Relaxed structures from a DFT study of the etch step (*O)2Si(CH3)2 + HCl(g) → (*O)SiCl(CH3)2 + *OH (HCl breaking the Si-O back bond) on amorphous SiO2 with 4.1 Si-CH3 per nm²

They can include metastable forms, forms that only their symmetry keeps from distorting, and reference structures, such as a clean host or a free molecule. Many lattices were held, and may come from another functional. Learned potentials proposed many of the starting structures, and made any amorphous part.

A slab (6 C, 1 Cl, 25 H, 54 O and 29 Si atoms), relaxed in r2SCAN+rVV10 with the first 34 atoms held:
115
Lattice="12.0481 0 0 -0.1842 12.0409 0 0 0 25" pbc="T T F"
H 6.495 8.504 6
H 1.397 2.37 6.221
H 5.891 4.253 6.189
H 11.44 11.547 6.235
O 0.269 11.591 6.618
O 0.771 2.226 6.933
O 8.161 3.645 7.092
H 10.633 4.226 7.212
Si 6.606 3.958 7.436
Si 6.571 8.685 7.449
Si 0.771 0.764 7.654
O 7.192 10.182 7.744
H 2.94 4.14 7.884
Si 9.444 3.98 8.027
O 5.941 2.668 8.148
O 7.549 7.546 8.092
O 5.076 8.57 8.086
O 2.237 0.405 8.21
O 6.488 5.182 8.481
O 9.145 0.083 8.704
O 11.695 0.874 8.784
O 9.067 5.368 8.81
O 3.884 10.753 8.875
O 9.703 2.679 8.951
Si 7.654 6.183 8.968
Si 7.948 10.878 9.001
Si 3.326 0.06 9.347
Si 10.2 1.178 9.301
Si 4.285 9.267 9.312
O 8.806 9.659 9.647
O 2.968 8.441 9.835
O 6.863 11.426 10.101
O 5.329 9.28 10.562
O 2.308 11.819 10.685
Si 2.996 4.304 9.335
O 2.984 5.899 9.479
O 4.469 1.165 9.659
Si 5.356 2.52 9.667
O 4.366 3.747 9.987
O 1.778 3.624 10.168
O 7.334 6.455 10.529
Si 2.849 7.03 10.594
O 6.515 2.626 10.812
O 10.333 1.084 10.902
Si 9.224 9.491 11.204
O 1.418 6.819 11.337
O 10.702 10.056 11.439
O 11.709 3.271 11.585
O 4.146 7.027 11.583
Si 1.281 3.336 11.687
O 9.049 7.978 11.716
Si 7.102 11.456 11.712
O 9.019 3.142 11.821
Si 10.441 2.33 11.936
Si 4.981 8.398 11.916
Si 7.572 2.408 12.025
Si 7.709 7.093 11.962
Si 2.029 0.319 12.133
O 7.923 0.84 12.065
O 8.2 10.355 12.095
O 1.978 1.954 12.217
O 0.341 11.859 12.361
O 6.425 7.958 12.513
O 1.66 4.595 12.678
O 5.879 11.223 12.742
Si 1.172 6.155 12.804
O 3.968 9.247 12.848
Si 11.455 10.615 12.753
O 8.079 6 13.073
O 0.326 9.358 13.195
O 2.799 11.666 13.247
O 10.736 1.773 13.411
O 11.721 6.193 13.446
O 7.051 2.732 13.534
O 1.952 7.203 13.796
Si 3.386 10.308 13.933
O 10.41 11.198 13.867
H 10.403 4.323 14.178
H 8.92 3.459 14.296
Si 1.164 8.553 14.323
Si 5.995 11.194 14.406
Si 10.317 0.657 14.513
Si 8.568 5.847 14.627
H 7.103 9.08 14.713
H 8.318 10.353 14.704
O 8.754 0.977 14.845
C 9.482 4.253 14.759
O 6.202 0.678 14.923
Si 7.342 1.814 14.892
O 2.267 9.585 14.862
O 4.568 10.657 14.947
Si 11.343 6.637 15.007
O 9.741 6.97 15.011
C 7.317 10.099 15.046
H 6.288 5.477 15.436
O 0.066 8.035 15.388
H 6.766 7.164 15.627
C 7.114 6.131 15.725
H 0.351 0.715 15.795
H 9.739 3.972 15.78
H -0.054 4.384 15.874
C 11.336 0.822 16.03
H 7.299 10.112 16.139
C 11.948 5.406 16.248
H 11.187 1.796 16.504
C 7.118 2.76 16.451
H 6.11 3.182 16.471
H 0.907 5.707 16.548
H 9.468 8.168 16.519
H 7.828 3.558 16.645
H 11.077 0.046 16.756
H 7.343 5.962 16.779
H 11.327 5.419 17.149
H 7.181 2.038 17.271
Cl 9.413 8.657 17.718

A slab (6 C, 1 Cl, 25 H, 54 O and 29 Si atoms), relaxed in r2SCAN+rVV10 with the first 34 atoms held:
115
Lattice="12.0481 0 0 -0.1842 12.0409 0 0 0 25" pbc="T T F"
H 6.495 8.504 6
H 1.397 2.37 6.221
H 5.891 4.253 6.189
H 11.44 11.547 6.235
O 0.269 11.591 6.618
O 0.771 2.226 6.933
O 8.161 3.645 7.092
H 10.633 4.226 7.212
Si 6.606 3.958 7.436
Si 6.571 8.685 7.449
Si 0.771 0.764 7.654
O 7.192 10.182 7.744
H 2.94 4.14 7.884
Si 9.444 3.98 8.027
O 5.941 2.668 8.148
O 7.549 7.546 8.092
O 5.076 8.57 8.086
O 2.237 0.405 8.21
O 6.488 5.182 8.481
O 9.145 0.083 8.704
O 11.695 0.874 8.784
O 9.067 5.368 8.81
O 3.884 10.753 8.875
O 9.703 2.679 8.951
Si 7.654 6.183 8.968
Si 7.948 10.878 9.001
Si 3.326 0.06 9.347
Si 10.2 1.178 9.301
Si 4.285 9.267 9.312
O 8.806 9.659 9.647
O 2.968 8.441 9.835
O 6.863 11.426 10.101
O 5.329 9.28 10.562
O 2.308 11.819 10.685
Si 3.002 4.3 9.337
O 2.982 5.894 9.483
O 4.469 1.166 9.659
Si 5.362 2.516 9.671
O 4.378 3.749 9.991
O 1.792 3.605 10.17
O 7.272 6.488 10.504
Si 2.837 7.029 10.595
O 6.511 2.605 10.837
O 10.347 1.097 10.906
Si 9.221 9.448 11.209
O 1.406 6.808 11.335
O 10.711 9.97 11.488
O 11.709 3.29 11.584
O 4.136 7.031 11.586
Si 1.282 3.335 11.688
O 8.996 7.937 11.719
Si 7.116 11.435 11.706
O 9.016 3.148 11.814
Si 10.444 2.349 11.937
Si 7.619 7.111 11.95
Si 4.943 8.42 11.911
Si 7.592 2.379 12.031
Si 2.025 0.301 12.141
O 7.946 0.814 12.071
O 8.215 10.339 12.09
O 1.938 1.934 12.224
O 0.363 11.771 12.388
O 6.384 8.024 12.525
O 1.685 4.59 12.673
O 5.886 11.186 12.72
Si 1.198 6.153 12.817
O 3.907 9.277 12.802
Si 11.448 10.554 12.806
O 7.811 5.958 13.033
O 0.259 9.293 13.343
O 2.823 11.697 13.265
O 10.715 1.812 13.427
H 5.342 4.386 13.36
O 11.774 6.183 13.511
O 7.112 2.686 13.557
O 2.028 7.208 13.757
Si 3.395 10.323 13.929
O 10.399 11.215 13.873
C 5.542 4.881 14.311
H 9.623 4.88 14.303
H 4.958 5.807 14.35
Si 1.231 8.509 14.384
Si 6.027 11.146 14.379
Si 10.333 0.671 14.52
Si 7.325 5.373 14.474
H 7.215 9.077 14.686
H 8.372 10.401 14.682
O 6.211 0.633 14.881
O 8.78 0.979 14.911
Si 7.345 1.768 14.924
H 8.962 3.422 14.941
O 9.882 7.29 14.869
O 2.294 9.602 14.873
O 4.609 10.601 14.928
C 8.886 4.499 15.01
C 7.382 10.102 15.016
H 5.191 4.239 15.119
Si 11.359 6.66 15.052
O 0.3 7.888 15.54
H 9.249 7.375 15.592
H 0.391 0.744 15.77
H 11.431 4.31 15.859
C 11.378 0.843 16.019
H 9.169 4.784 16.021
Cl 7.106 6.819 16.011
H 7.349 10.112 16.111
C 11.689 5.293 16.251
H 11.23 1.815 16.497
C 7.012 2.586 16.547
H 0.714 5.308 16.466
H 11.136 0.066 16.749
H 5.931 2.698 16.656
H 7.488 3.533 16.78
H 11.168 5.439 17.201
H 7.324 1.859 17.306

A slab (6 C, 1 Cl, 25 H, 54 O and 29 Si atoms), relaxed in r2SCAN+rVV10 with the first 34 atoms held:
115
Lattice="12.0481 0 0 -0.1842 12.0409 0 0 0 25" pbc="T T F"
H 6.495 8.504 6
H 1.397 2.37 6.221
H 5.891 4.253 6.189
H 11.44 11.547 6.235
O 0.269 11.591 6.618
O 0.771 2.226 6.933
O 8.161 3.645 7.092
H 10.633 4.226 7.212
Si 6.606 3.958 7.436
Si 6.571 8.685 7.449
Si 0.771 0.764 7.654
O 7.192 10.182 7.744
H 2.94 4.14 7.884
Si 9.444 3.98 8.027
O 5.941 2.668 8.148
O 7.549 7.546 8.092
O 5.076 8.57 8.086
O 2.237 0.405 8.21
O 6.488 5.182 8.481
O 9.145 0.083 8.704
O 11.695 0.874 8.784
O 9.067 5.368 8.81
O 3.884 10.753 8.875
O 9.703 2.679 8.951
Si 7.654 6.183 8.968
Si 7.948 10.878 9.001
Si 3.326 0.06 9.347
Si 10.2 1.178 9.301
Si 4.285 9.267 9.312
O 8.806 9.659 9.647
O 2.968 8.441 9.835
O 6.863 11.426 10.101
O 5.329 9.28 10.562
O 2.308 11.819 10.685
Si 3 4.308 9.334
O 2.989 5.902 9.476
O 4.47 1.164 9.659
Si 5.353 2.519 9.664
O 4.371 3.75 9.984
O 1.783 3.63 10.167
O 7.33 6.446 10.532
Si 2.849 7.031 10.592
O 6.511 2.617 10.817
O 10.323 1.074 10.902
Si 9.22 9.475 11.204
O 1.415 6.826 11.327
O 10.699 10.039 11.438
O 11.701 3.263 11.552
O 4.144 7.031 11.581
Si 1.272 3.342 11.68
O 9.039 7.964 11.717
Si 7.102 11.443 11.712
O 9.018 3.136 11.819
Si 10.444 2.326 11.927
Si 4.976 8.398 11.916
Si 7.581 2.391 12.01
Si 7.695 7.084 11.97
Si 2.022 0.325 12.129
O 7.926 0.827 12.075
O 8.198 10.343 12.097
O 1.963 1.958 12.213
O 0.332 11.861 12.344
O 6.42 7.966 12.513
O 1.603 4.604 12.674
Si 11.46 10.609 12.742
O 5.88 11.218 12.744
Si 1.151 6.171 12.794
O 3.966 9.255 12.845
O 8.039 5.996 13.097
O 0.345 9.366 13.185
O 2.787 11.67 13.249
O 10.744 1.779 13.405
O 11.699 6.241 13.422
O 7.057 2.714 13.532
H 5.573 3.723 13.724
O 1.946 7.202 13.793
Cl 4.446 4.348 13.89
Si 3.381 10.313 13.93
O 10.417 11.195 13.859
H 10.386 4.344 14.165
H 8.911 3.472 14.296
Si 1.168 8.555 14.322
Si 5.997 11.182 14.405
Si 10.338 0.654 14.5
Si 8.564 5.87 14.649
H 7.134 9.074 14.674
H 8.322 10.366 14.746
C 9.473 4.265 14.76
O 6.223 0.666 14.929
O 8.777 0.973 14.851
Si 7.366 1.795 14.906
O 2.271 9.586 14.866
O 4.564 10.664 14.945
Si 11.321 6.67 14.991
O 9.731 6.987 14.997
C 7.316 10.084 15.048
O 0.062 8.057 15.386
H 6.322 5.484 15.62
H 6.778 7.182 15.663
H 0.372 0.68 15.779
H 9.749 3.973 15.772
H 0.014 4.414 15.767
C 7.155 6.164 15.801
C 11.361 0.819 16.014
H 7.259 10.062 16.141
C 11.954 5.41 16.197
C 7.122 2.759 16.448
H 6.112 3.178 16.445
H 11.241 1.805 16.469
H 0.889 5.739 16.542
H 7.828 3.561 16.641
H 11.085 0.065 16.756
H 7.471 6.069 16.844
H 11.308 5.334 17.077
H 7.173 2.045 17.276

A slab (6 C, 1 Cl, 25 H, 54 O and 29 Si atoms), relaxed in r2SCAN+rVV10 with the first 34 atoms held:
115
Lattice="12.0481 0 0 -0.1842 12.0409 0 0 0 25" pbc="T T F"
H 6.495 8.504 6
H 1.397 2.37 6.221
H 5.891 4.253 6.189
H 11.44 11.547 6.235
O 0.269 11.591 6.618
O 0.771 2.226 6.933
O 8.161 3.645 7.092
H 10.633 4.226 7.212
Si 6.606 3.958 7.436
Si 6.571 8.685 7.449
Si 0.771 0.764 7.654
O 7.192 10.182 7.744
H 2.94 4.14 7.884
Si 9.444 3.98 8.027
O 5.941 2.668 8.148
O 7.549 7.546 8.092
O 5.076 8.57 8.086
O 2.237 0.405 8.21
O 6.488 5.182 8.481
O 9.145 0.083 8.704
O 11.695 0.874 8.784
O 9.067 5.368 8.81
O 3.884 10.753 8.875
O 9.703 2.679 8.951
Si 7.654 6.183 8.968
Si 7.948 10.878 9.001
Si 3.326 0.06 9.347
Si 10.2 1.178 9.301
Si 4.285 9.267 9.312
O 8.806 9.659 9.647
O 2.968 8.441 9.835
O 6.863 11.426 10.101
O 5.329 9.28 10.562
O 2.308 11.819 10.685
Si 2.997 4.304 9.335
O 2.983 5.899 9.479
O 4.469 1.165 9.659
Si 5.357 2.519 9.667
O 4.368 3.748 9.987
O 1.779 3.624 10.17
O 7.332 6.455 10.528
Si 2.849 7.03 10.594
O 6.516 2.625 10.813
O 10.334 1.084 10.902
Si 9.224 9.489 11.204
O 1.42 6.819 11.34
O 10.704 10.053 11.434
O 11.71 3.271 11.585
O 4.148 7.027 11.582
Si 1.282 3.337 11.688
O 9.049 7.977 11.716
Si 7.103 11.454 11.712
O 9.019 3.142 11.822
Si 10.442 2.33 11.936
Si 4.982 8.397 11.916
Si 7.573 2.407 12.026
Si 7.709 7.092 11.961
Si 2.029 0.319 12.133
O 7.923 0.839 12.066
O 8.202 10.354 12.095
O 1.978 1.954 12.218
O 0.341 11.859 12.361
O 6.425 7.958 12.514
O 1.66 4.595 12.68
Si 11.456 10.613 12.749
O 5.881 11.218 12.743
Si 1.171 6.155 12.806
O 3.968 9.246 12.848
O 8.078 5.995 13.069
O 0.328 9.358 13.192
O 2.8 11.665 13.248
O 10.738 1.772 13.411
O 11.718 6.194 13.445
O 7.053 2.731 13.535
O 1.949 7.202 13.8
Si 3.386 10.307 13.933
O 10.408 11.195 13.86
H 10.408 4.319 14.183
H 8.925 3.455 14.295
Si 1.162 8.554 14.324
Si 5.997 11.191 14.407
Si 10.317 0.653 14.509
Si 8.566 5.841 14.624
H 7.113 9.079 14.709
H 8.321 10.359 14.721
O 8.756 0.974 14.846
C 9.484 4.249 14.761
O 6.204 0.676 14.922
Si 7.344 1.812 14.893
O 2.266 9.586 14.862
O 4.569 10.654 14.947
Si 11.339 6.64 15.006
O 9.735 6.968 15.009
C 7.318 10.097 15.051
H 6.298 5.44 15.446
O 0.058 8.041 15.386
H 6.737 7.142 15.593
C 7.109 6.121 15.717
H 0.353 0.687 15.791
H 9.735 3.97 15.783
H -0.065 4.388 15.884
C 11.339 0.803 16.027
H 7.289 10.103 16.144
C 11.944 5.414 16.251
H 11.199 1.773 16.51
C 7.122 2.753 16.454
H 6.103 3.149 16.488
H 0.907 5.71 16.542
H 7.813 3.569 16.638
H 9.402 8.052 16.558
H 11.073 0.023 16.747
H 7.343 5.983 16.776
H 11.329 5.437 17.155
H 7.214 2.033 17.274
Cl 9.298 8.484 17.777

A slab (6 C, 1 Cl, 25 H, 54 O and 29 Si atoms), relaxed in r2SCAN+rVV10 with the first 34 atoms held:
115
Lattice="12.0481 0 0 -0.1842 12.0409 0 0 0 25" pbc="T T F"
H 6.495 8.504 6
H 1.397 2.37 6.221
H 5.891 4.253 6.189
H 11.44 11.547 6.235
O 0.269 11.591 6.618
O 0.771 2.226 6.933
O 8.161 3.645 7.092
H 10.633 4.226 7.212
Si 6.606 3.958 7.436
Si 6.571 8.685 7.449
Si 0.771 0.764 7.654
O 7.192 10.182 7.744
H 2.94 4.14 7.884
Si 9.444 3.98 8.027
O 5.941 2.668 8.148
O 7.549 7.546 8.092
O 5.076 8.57 8.086
O 2.237 0.405 8.21
O 6.488 5.182 8.481
O 9.145 0.083 8.704
O 11.695 0.874 8.784
O 9.067 5.368 8.81
O 3.884 10.753 8.875
O 9.703 2.679 8.951
Si 7.654 6.183 8.968
Si 7.948 10.878 9.001
Si 3.326 0.06 9.347
Si 10.2 1.178 9.301
Si 4.285 9.267 9.312
O 8.806 9.659 9.647
O 2.968 8.441 9.835
O 6.863 11.426 10.101
O 5.329 9.28 10.562
O 2.308 11.819 10.685
Si 3.022 4.297 9.329
O 3.016 5.891 9.473
O 4.471 1.164 9.661
Si 5.366 2.514 9.664
O 4.389 3.747 9.993
O 1.811 3.584 10.142
O 7.284 6.481 10.499
Si 2.837 7.026 10.578
O 6.547 2.624 10.784
O 10.354 1.108 10.904
Si 9.166 9.458 11.226
O 1.376 6.79 11.257
O 11.728 3.304 11.531
O 10.65 9.984 11.524
O 4.105 7.048 11.602
Si 1.298 3.319 11.656
O 8.987 7.944 11.743
Si 7.099 11.504 11.714
O 9.056 3.209 11.782
Si 10.468 2.374 11.913
Si 4.974 8.398 11.926
O 7.99 0.873 12.028
Si 7.618 2.44 11.987
Si 7.65 7.042 11.966
Si 1.981 0.283 12.127
O 8.13 10.337 12.1
O 1.925 1.918 12.217
O 0.303 11.784 12.334
O 6.397 7.923 12.54
O 1.698 4.583 12.626
Si 1.151 6.126 12.728
Si 11.399 10.587 12.82
O 5.859 11.402 12.752
H 8.624 5.254 12.884
O 4.034 9.283 12.895
O 7.896 5.867 13.035
O 2.715 11.619 13.258
O 10.753 1.866 13.412
O 11.703 6.117 13.386
O 0.193 9.34 13.414
O 7.133 2.82 13.48
O 1.945 7.19 13.683
O 10.366 11.269 13.885
Si 3.368 10.306 13.964
Si 1.158 8.457 14.378
Si 5.936 11.393 14.42
Si 10.326 0.741 14.508
H 7.016 9.262 14.73
H 8.241 10.529 14.699
O 8.769 1.057 14.832
Si 7.404 1.965 14.865
O 2.292 9.492 14.877
O 6.208 0.873 14.968
Si 11.495 6.315 15.029
O 4.51 10.832 14.954
H 7.028 7.195 15.124
C 7.244 10.28 15.053
O 9.915 6.467 15.336
H 11.772 3.951 15.534
O 0.197 7.73 15.466
H 1.261 4.805 15.71
H 0.368 0.831 15.788
C 0.185 4.874 15.898
C 11.35 0.892 16.025
H 7.231 10.305 16.146
H 8.205 3.858 16.183
C 7.218 6.898 16.156
H 9.662 9.392 16.204
C 7.419 3.106 16.291
H 6.894 5.862 16.258
H 6.461 3.624 16.377
H 11.169 1.837 16.543
Si 9.008 7.049 16.577
H 11.118 0.08 16.72
H 6.61 7.514 16.823
H 0.026 4.936 16.977
C 9.611 8.727 17.07
H 7.599 2.565 17.223
H 10.614 8.65 17.496
H 8.951 9.176 17.817
Cl 9.363 5.811 18.213

A slab (6 C, 1 Cl, 25 H, 54 O and 29 Si atoms), relaxed in r2SCAN+rVV10 with the first 34 atoms held:
115
Lattice="12.0481 0 0 -0.1842 12.0409 0 0 0 25" pbc="T T F"
H 6.495 8.504 6
H 1.397 2.37 6.221
H 5.891 4.253 6.189
H 11.44 11.547 6.235
O 0.269 11.591 6.618
O 0.771 2.226 6.933
O 8.161 3.645 7.092
H 10.633 4.226 7.212
Si 6.606 3.958 7.436
Si 6.571 8.685 7.449
Si 0.771 0.764 7.654
O 7.192 10.182 7.744
H 2.94 4.14 7.884
Si 9.444 3.98 8.027
O 5.941 2.668 8.148
O 7.549 7.546 8.092
O 5.076 8.57 8.086
O 2.237 0.405 8.21
O 6.488 5.182 8.481
O 9.145 0.083 8.704
O 11.695 0.874 8.784
O 9.067 5.368 8.81
O 3.884 10.753 8.875
O 9.703 2.679 8.951
Si 7.654 6.183 8.968
Si 7.948 10.878 9.001
Si 3.326 0.06 9.347
Si 10.2 1.178 9.301
Si 4.285 9.267 9.312
O 8.806 9.659 9.647
O 2.968 8.441 9.835
O 6.863 11.426 10.101
O 5.329 9.28 10.562
O 2.308 11.819 10.685
Si 3.028 4.295 9.326
O 3.034 5.891 9.461
O 4.471 1.163 9.661
Si 5.369 2.512 9.666
O 4.391 3.745 9.994
O 1.816 3.589 10.141
O 7.293 6.471 10.51
Si 2.848 7.021 10.567
O 6.545 2.62 10.787
O 10.358 1.091 10.903
O 1.382 6.784 11.233
Si 9.166 9.474 11.226
O 11.732 3.286 11.52
O 10.648 10.007 11.517
O 4.11 7.043 11.598
O 9.06 3.188 11.75
Si 1.298 3.313 11.651
Si 7.092 11.512 11.713
O 9.001 7.961 11.752
Si 10.463 2.367 11.903
Si 4.978 8.395 11.922
O 7.978 0.875 12.043
Si 7.625 2.451 11.986
Si 7.674 7.044 11.967
Si 1.984 0.284 12.127
O 8.126 10.346 12.101
O 1.938 1.919 12.217
O 0.304 11.796 12.342
O 6.405 7.927 12.525
O 1.684 4.582 12.624
Si 1.141 6.125 12.697
O 5.84 11.403 12.737
Si 11.394 10.601 12.817
O 4.034 9.27 12.899
O 7.978 5.86 13.007
O 11.677 6.138 13.32
O 2.711 11.608 13.257
O 10.749 1.87 13.408
O 0.181 9.346 13.409
O 7.136 2.825 13.481
H 8.709 5.969 13.632
O 1.924 7.182 13.67
O 10.36 11.275 13.887
Si 3.363 10.294 13.962
Si 1.142 8.451 14.363
Si 5.924 11.394 14.403
Si 10.326 0.75 14.508
H 7.037 9.274 14.63
H 8.237 10.563 14.679
O 8.773 1.068 14.851
Si 7.401 1.967 14.86
O 2.282 9.477 14.872
O 6.208 0.87 14.96
Si 11.445 6.323 14.951
C 7.241 10.278 15.008
O 4.504 10.826 14.952
H 6.94 7.262 15.132
O 9.841 6.516 15.202
H 11.598 3.95 15.438
O 0.161 7.713 15.434
H 1.127 4.725 15.612
H 0.383 0.82 15.762
C 0.058 4.844 15.813
C 11.368 0.891 16.015
C 7.19 6.933 16.142
H 9.673 9.428 16.113
H 7.211 10.252 16.101
H 8.187 3.851 16.206
H 6.884 5.889 16.229
C 7.393 3.104 16.292
H 6.436 3.627 16.361
H 11.205 1.837 16.537
Si 8.99 7.096 16.503
H 11.139 0.079 16.711
H 11.961 4.899 16.894
H 6.602 7.519 16.854
C 9.618 8.766 16.981
H 7.55 2.557 17.225
H 10.621 8.679 17.405
H 8.965 9.224 17.73
Cl 9.406 5.843 18.108

A slab (6 C, 1 Cl, 25 H, 54 O and 29 Si atoms), relaxed in r2SCAN+rVV10 with the first 34 atoms held:
115
Lattice="12.0481 0 0 -0.1842 12.0409 0 0 0 25" pbc="T T F"
H 6.495 8.504 6
H 1.397 2.37 6.221
H 5.891 4.253 6.189
H 11.44 11.547 6.235
O 0.269 11.591 6.618
O 0.771 2.226 6.933
O 8.161 3.645 7.092
H 10.633 4.226 7.212
Si 6.606 3.958 7.436
Si 6.571 8.685 7.449
Si 0.771 0.764 7.654
O 7.192 10.182 7.744
H 2.94 4.14 7.884
Si 9.444 3.98 8.027
O 5.941 2.668 8.148
O 7.549 7.546 8.092
O 5.076 8.57 8.086
O 2.237 0.405 8.21
O 6.488 5.182 8.481
O 9.145 0.083 8.704
O 11.695 0.874 8.784
O 9.067 5.368 8.81
O 3.884 10.753 8.875
O 9.703 2.679 8.951
Si 7.654 6.183 8.968
Si 7.948 10.878 9.001
Si 3.326 0.06 9.347
Si 10.2 1.178 9.301
Si 4.285 9.267 9.312
O 8.806 9.659 9.647
O 2.968 8.441 9.835
O 6.863 11.426 10.101
O 5.329 9.28 10.562
O 2.308 11.819 10.685
Si 3.026 4.304 9.328
O 3.025 5.897 9.472
O 4.469 1.165 9.66
Si 5.36 2.514 9.657
O 4.393 3.753 9.992
O 1.821 3.592 10.144
O 7.276 6.472 10.504
Si 2.835 7.028 10.58
O 6.546 2.621 10.768
O 10.354 1.092 10.904
Si 9.158 9.459 11.232
O 1.372 6.788 11.252
O 11.736 3.298 11.506
O 10.64 9.986 11.541
O 4.1 7.052 11.608
O 9.063 3.191 11.709
Si 1.301 3.327 11.656
Si 7.087 11.506 11.713
O 8.977 7.948 11.757
Si 10.471 2.38 11.891
Si 7.635 2.451 11.95
Si 4.972 8.404 11.928
Si 7.655 7.032 11.971
Si 1.975 0.289 12.123
O 7.958 0.878 12.064
O 8.122 10.344 12.101
O 1.931 1.925 12.215
O 0.294 11.797 12.333
O 6.393 7.921 12.536
O 1.686 4.593 12.632
Si 1.141 6.14 12.729
O 5.831 11.398 12.727
Si 11.384 10.609 12.831
O 4.039 9.289 12.905
O 8.039 5.889 13.028
H 7.489 5.118 13.202
O 2.705 11.621 13.255
O 10.745 1.897 13.401
O 7.158 2.929 13.432
O 11.698 6.144 13.39
O 0.179 9.373 13.451
O 1.941 7.214 13.671
O 10.342 11.31 13.879
Si 3.368 10.317 13.966
Si 1.156 8.471 14.386
Si 5.916 11.451 14.391
Si 10.302 0.785 14.5
H 8.234 10.618 14.678
O 8.746 1.135 14.821
Si 7.384 2.04 14.82
H 7.015 9.353 14.788
O 6.175 0.959 14.869
O 2.3 9.499 14.884
O 4.507 10.872 14.949
Si 11.465 6.343 15.025
H 7.02 7.295 15.092
C 7.244 10.385 15.059
O 9.896 6.556 15.34
H 11.66 3.97 15.524
O 0.21 7.733 15.477
H 1.168 4.776 15.743
H 0.322 0.847 15.811
C 0.091 4.877 15.904
C 11.302 0.924 16.032
C 7.202 7.02 16.133
H 9.654 9.5 16.146
C 7.349 3.185 16.245
H 8.145 3.93 16.171
H 7.248 10.46 16.15
H 6.391 3.708 16.295
H 6.871 5.988 16.265
H 11.128 1.873 16.545
Si 8.993 7.168 16.561
H 11.048 0.116 16.723
H 6.59 7.656 16.779
H 11.955 4.941 16.979
C 9.605 8.851 17.024
H 7.487 2.642 17.183
H 10.611 8.773 17.443
H 8.955 9.318 17.769
Cl 9.311 5.956 18.226

A slab (6 C, 1 Cl, 25 H, 54 O and 29 Si atoms), relaxed in r2SCAN+rVV10 with the first 34 atoms held:
115
Lattice="12.0481 0 0 -0.1842 12.0409 0 0 0 25" pbc="T T F"
H 6.495 8.504 6
H 1.397 2.37 6.221
H 5.891 4.253 6.189
H 11.44 11.547 6.236
O 0.269 11.59 6.618
O 0.771 2.226 6.933
O 8.161 3.645 7.092
H 10.634 4.226 7.212
Si 6.606 3.958 7.436
Si 6.571 8.685 7.449
Si 0.771 0.764 7.654
O 7.192 10.182 7.744
H 2.94 4.14 7.884
Si 9.444 3.98 8.027
O 5.941 2.668 8.148
O 7.549 7.546 8.092
O 5.076 8.57 8.086
O 2.237 0.405 8.21
O 6.488 5.182 8.481
O 9.145 0.083 8.704
O 11.695 0.874 8.784
O 9.067 5.368 8.81
O 3.884 10.753 8.875
O 9.703 2.679 8.951
Si 7.654 6.183 8.968
Si 7.948 10.878 9
Si 3.326 0.06 9.346
Si 10.2 1.178 9.301
Si 4.285 9.267 9.312
O 8.806 9.659 9.647
O 2.968 8.441 9.835
O 6.863 11.426 10.101
O 5.329 9.28 10.562
O 2.308 11.819 10.685
Si 3.021 4.298 9.329
O 3.013 5.892 9.477
O 4.47 1.164 9.661
Si 5.364 2.514 9.663
O 4.388 3.747 9.993
O 1.811 3.584 10.142
O 7.29 6.48 10.5
Si 2.836 7.028 10.581
O 6.549 2.62 10.776
O 10.36 1.111 10.904
Si 9.165 9.456 11.227
O 1.373 6.792 11.26
O 11.726 3.312 11.532
O 10.649 9.984 11.526
O 4.102 7.05 11.606
Si 1.297 3.322 11.656
O 8.99 7.943 11.744
Si 7.101 11.506 11.714
O 9.055 3.211 11.782
Si 10.468 2.378 11.911
Si 4.981 8.396 11.928
O 8.001 0.872 12.019
Si 7.618 2.436 11.978
Si 7.656 7.035 11.972
Si 1.982 0.283 12.126
O 8.129 10.336 12.1
O 1.92 1.918 12.217
O 0.307 11.779 12.341
O 6.401 7.917 12.537
O 1.696 4.586 12.628
Si 1.152 6.129 12.731
H 8.612 5.213 12.825
Si 11.395 10.586 12.823
O 5.864 11.418 12.756
O 4.045 9.288 12.896
O 7.92 5.854 13.027
O 2.721 11.624 13.255
O 10.755 1.872 13.41
O 11.709 6.116 13.409
O 0.181 9.338 13.431
O 7.118 2.813 13.466
O 1.948 7.197 13.682
O 10.359 11.275 13.882
Si 3.378 10.313 13.961
Si 1.165 8.464 14.381
Si 5.943 11.397 14.426
Si 10.321 0.747 14.503
H 8.239 10.515 14.679
O 8.768 1.074 14.834
H 7.01 9.252 14.764
Si 7.398 1.977 14.859
O 2.297 9.502 14.873
O 6.214 0.877 14.983
O 4.512 10.844 14.957
Si 11.536 6.308 15.053
C 7.246 10.279 15.053
O 9.973 6.431 15.44
H 11.877 3.941 15.533
O 0.225 7.731 15.486
H 1.349 4.827 15.682
H 0.365 0.81 15.781
C 0.277 4.872 15.895
C 11.348 0.892 16.019
H 8.203 3.916 16.067
H 7.25 10.326 16.146
C 7.429 3.165 16.248
H 9.597 9.363 16.155
H 6.48 3.699 16.332
Cl 7.152 6.875 16.286
H 11.186 1.845 16.528
H 11.103 0.089 16.721
Si 9.151 7.01 16.741
H 0.15 4.916 16.98
C 9.624 8.768 17.069
H 7.637 2.664 17.197
H 10.646 8.798 17.459
H 8.955 9.226 17.803
H 9.263 4.886 18.008
C 9.466 5.938 18.219
H 10.508 6.03 18.544
H 8.829 6.242 19.055
